Relaxed structures: Sr2Pt2Sn

Films of Sr2Pt2Sn were cut with (010) or (100) faces. Each has the bulk's composition, and bare surfaces. Indices refer to the conventional cell of the ordered crystal (C2/c). The in-plane lattice was held at the bulk's, and all atoms relaxed.

Sr2Pt2Sn (C2/c), relaxed in PBEsol:
{"group": "C2/c", "cell": {"a": 10.055, "b": 5.927, "c": 8.384, "beta": 102.82}, "sites": [["Pt", "8f", 0.1345, 0.365, 0.4994], ["Sn", "4e", 0, 0.3697, 0.75], ["Sr", "8f", 0.1489, 0.139, 0.1481]]}

The (010) surface of Sr2Pt2Sn (C2/c), 8.9 Å film, relaxed in r2SCAN:
30
Lattice="8.4433 0.0031 0 -2.2509 9.9248 0 0 0 20.5777" pbc="T T F"
Sr 6.443 3.275 6.453
Sr 3.977 6.654 6.453
Sn 6.335 0.002 6.582
Pt 4.072 1.313 6.767
Pt 6.347 8.616 6.767
Sn 2.114 0 7.973
Sr 2.183 3.413 8.034
Sr -0.207 6.512 8.034
Pt -0.307 1.388 8.161
Pt 2.283 8.537 8.161
Pt -0.818 3.708 9.437
Pt 2.794 6.218 9.437
Sr 5.16 1.492 9.514
Sn 5.21 4.964 9.528
Sr 5.26 8.437 9.514
Sn 0.988 4.963 11.05
Sr 0.938 1.49 11.064
Pt 3.404 3.71 11.14
Pt 7.015 6.219 11.14
Sr 1.038 8.435 11.064
Pt 3.915 1.39 12.417
Pt 6.504 8.539 12.417
Sr 6.404 3.415 12.544
Sr 4.015 6.514 12.544
Sn 6.335 0.002 12.604
Pt -0.149 1.311 13.811
Pt 2.125 8.615 13.811
Sn 2.114 0 13.996
Sr 2.221 3.273 14.124
Sr -0.245 6.652 14.124

The (010) surface of Sr2Pt2Sn (C2/c), 8.9 Å film, relaxed in PBEsol:
30
Lattice="8.384 0.0031 0 -2.2351 9.803 0 0 0 20.5777" pbc="T T F"
Sr 6.401 3.255 6.503
Sr 3.945 6.553 6.503
Sn 6.291 0.002 6.587
Pt 4.054 1.328 6.806
Pt 6.292 8.479 6.806
Sn 2.099 0 7.981
Sr 2.163 3.378 8.073
Sr -0.201 6.426 8.073
Pt -0.3 1.365 8.171
Pt 2.262 8.439 8.171
Sr 5.13 1.467 9.522
Pt -0.81 3.656 9.451
Sn 5.173 4.904 9.508
Pt 2.772 6.148 9.451
Sr 5.216 8.34 9.522
Sr 0.938 1.466 11.055
Pt 3.382 3.657 11.127
Sn 0.981 4.902 11.069
Pt 6.964 6.15 11.127
Sr 1.024 8.338 11.055
Pt 3.892 1.366 12.407
Pt 6.454 8.441 12.407
Sr 6.355 3.38 12.504
Sr 3.991 6.427 12.505
Sn 6.291 0.002 12.597
Pt -0.138 1.327 13.772
Pt 2.1 8.477 13.772
Sn 2.099 0 13.99
Sr 2.209 3.253 14.075
Sr -0.247 6.551 14.075

The (100) surface of Sr2Pt2Sn (C2/c), 9.8 Å film, relaxed in r2SCAN:
20
Lattice="8.4433 0.0019 0 -0.0013 5.9814 0 0 0 20.827" pbc="T T F"
Sr 1.954 2.012 6.216
Sr 6.175 3.97 6.216
Pt 5.01 0.951 6.767
Pt 0.787 5.031 6.767
Sn 7.439 0.714 7.855
Sn 3.217 5.269 7.855
Pt 1.427 0.861 9.254
Pt 5.647 5.121 9.254
Sr 4.402 2.202 9.38
Sr 0.18 3.78 9.38
Sr 7.423 0.791 11.447
Sr 3.2 5.192 11.447
Pt 1.954 2.129 11.573
Pt 6.176 3.853 11.573
Sn 4.385 2.279 12.972
Sn 0.163 3.703 12.972
Pt 6.815 2.041 14.06
Pt 2.593 3.941 14.06
Sr 1.427 0.978 14.611
Sr 5.648 5.004 14.611

The (100) surface of Sr2Pt2Sn (C2/c), 9.8 Å film, relaxed in PBEsol:
20
Lattice="8.384 0.0015 0 -0.0016 5.9274 0 0 0 20.827" pbc="T T F"
Sr 1.942 1.993 6.286
Sr 6.133 3.935 6.286
Pt 4.967 0.947 6.805
Pt 0.774 4.98 6.805
Sn 7.387 0.727 7.885
Sn 3.193 5.201 7.885
Pt 1.413 0.854 9.265
Pt 5.604 5.074 9.265
Sr 4.371 2.174 9.398
Sr 0.179 3.754 9.398
Sr 7.37 0.791 11.429
Sr 3.177 5.137 11.429
Pt 1.944 2.109 11.562
Pt 6.136 3.819 11.562
Sn 4.355 2.238 12.942
Sn 0.163 3.69 12.942
Pt 6.774 2.018 14.022
Pt 2.582 3.91 14.022
Sr 1.416 0.97 14.541
Sr 5.607 4.958 14.541
